Relaxed crystal structures

Mg3In4Ga (I4/mmm), relaxed in r2SCAN:
{"group": "I4/mmm", "cell": {"a": 4.528, "c": 17.592}, "sites": [["Mg", "2a", 0, 0, 0], ["Mg", "4e", 0, 0, 0.2488], ["In", "8g", 0, 0.5, 0.1251], ["Ga", "2b", 0, 0, 0.5]]}

Ti6InGa (P-6m2), relaxed in r2SCAN:
{"group": "P-6m2", "cell": {"a": 5.799, "c": 4.728}, "sites": [["Ga", "1c", "1/3", "2/3", 0], ["In", "1f", "2/3", "1/3", 0.5], ["Ti", "3j", 0.834, 0.166, 0], ["Ti", "3k", 0.17, 0.83, 0.5]]}

Ti6InGa2 (C2/m), relaxed in r2SCAN:
{"group": "C2/m", "cell": {"a": 7.954, "b": 13.789, "c": 5.583, "beta": 90.12}, "sites": [["Ti", "2a", 0, 0, 0], ["Ti", "2c", 0, 0, 0.5], ["Ti", "4g", 0, 0.3272, 0], ["Ti", "4h", 0, 0.3295, 0.5], ["Ti", "4i", 0.3207, 0, 0.2761], ["Ti", "8j", 0.1619, 0.1701, 0.7321], ["In", "4i", 0.3378, 0, 0.7728], ["Ga", "8j", 0.1676, 0.1671, 0.2371]]}

Ti6InGa (Fm-3m), relaxed in r2SCAN:
{"group": "Fm-3m", "cell": {"a": 8.194}, "sites": [["In", "4a", 0, 0, 0], ["Ga", "4b", 0.5, 0.5, 0.5], ["Ti", "24d", 0, 0.25, 0.25]]}

MgZr6Ga (Fm-3m), relaxed in r2SCAN:
{"group": "Fm-3m", "cell": {"a": 8.816}, "sites": [["Mg", "4a", 0, 0, 0], ["Ga", "4b", 0.5, 0.5, 0.5], ["Zr", "24d", 0, 0.25, 0.25]]}

Sc6InGa (Fm-3m), relaxed in r2SCAN:
{"group": "Fm-3m", "cell": {"a": 8.923}, "sites": [["In", "4a", 0, 0, 0], ["Ga", "4b", 0.5, 0.5, 0.5], ["Sc", "24d", 0, 0.25, 0.25]]}

Ti6InGa (P-6m2), relaxed in PBEsol:
{"group": "P-6m2", "cell": {"a": 5.734, "c": 4.669}, "sites": [["Ga", "1c", "1/3", "2/3", 0], ["In", "1f", "2/3", "1/3", 0.5], ["Ti", "3j", 0.8344, 0.1656, 0], ["Ti", "3k", 0.1698, 0.8302, 0.5]]}

Sc6InGa (P-6m2), relaxed in r2SCAN:
{"group": "P-6m2", "cell": {"a": 6.313, "c": 5.134}, "sites": [["Ga", "1c", "1/3", "2/3", 0], ["In", "1f", "2/3", "1/3", 0.5], ["Sc", "3j", 0.8306, 0.1694, 0], ["Sc", "3k", 0.1718, 0.8282, 0.5]]}

Sc6MgIn (Fm-3m), relaxed in r2SCAN:
{"group": "Fm-3m", "cell": {"a": 9.122}, "sites": [["In", "4a", 0, 0, 0], ["Mg", "4b", 0.5, 0.5, 0.5], ["Sc", "24d", 0, 0.25, 0.25]]}

Ti6InGa (Cmmm), relaxed in r2SCAN:
{"group": "Cmmm", "cell": {"a": 5.662, "b": 8.643, "c": 5.653}, "sites": [["In", "2a", 0, 0, 0], ["Ga", "2c", 0.5, 0, 0.5], ["Ti", "2b", 0.5, 0, 0], ["Ti", "2d", 0, 0, 0.5], ["Ti", "8m", 0.25, 0.25, 0.2563]]}

Sc2InGa2 (P4/mbm), relaxed in r2SCAN:
{"group": "P4/mbm", "cell": {"a": 6.944, "c": 4.109}, "sites": [["In", "2a", 0, 0, 0], ["Sc", "4h", 0.1712, 0.6712, 0.5], ["Ga", "4g", 0.3742, 0.8742, 0]]}

Sc4InGa (P-6m2), relaxed in r2SCAN:
{"group": "P-6m2", "cell": {"a": 4.922, "c": 6.212}, "sites": [["Ga", "1c", "1/3", "2/3", 0], ["In", "1f", "2/3", "1/3", 0.5], ["Sc", "1e", "2/3", "1/3", 0], ["Sc", "1d", "1/3", "2/3", 0.5], ["Sc", "2g", 0, 0, 0.241]]}

Ti6InGa (Pmma), relaxed in r2SCAN:
{"group": "Pmma", "cell": {"a": 4.725, "b": 5.874, "c": 9.934}, "sites": [["In", "2e", 0.25, 0, 0.3349], ["Ga", "2f", 0.25, 0.5, 0.834], ["Ti", "2f", 0.25, 0.5, 0.3327], ["Ti", "2e", 0.25, 0, 0.8429], ["Ti", "4k", 0.25, 0.2639, 0.0831], ["Ti", "4k", 0.25, 0.2561, 0.5908]]}

Ti6InGa (Pm-3), relaxed in PBEsol:
{"group": "Pm-3", "cell": {"a": 5.095}, "sites": [["Ti", "6f", 0.2547, 0, 0.5], ["In", "1a", 0, 0, 0], ["Ga", "1b", 0.5, 0.5, 0.5]]}

Ti6InGa (Pm-3), relaxed in r2SCAN:
{"group": "Pm-3", "cell": {"a": 5.158}, "sites": [["Ti", "6f", 0.2546, 0, 0.5], ["In", "1a", 0, 0, 0], ["Ga", "1b", 0.5, 0.5, 0.5]]}
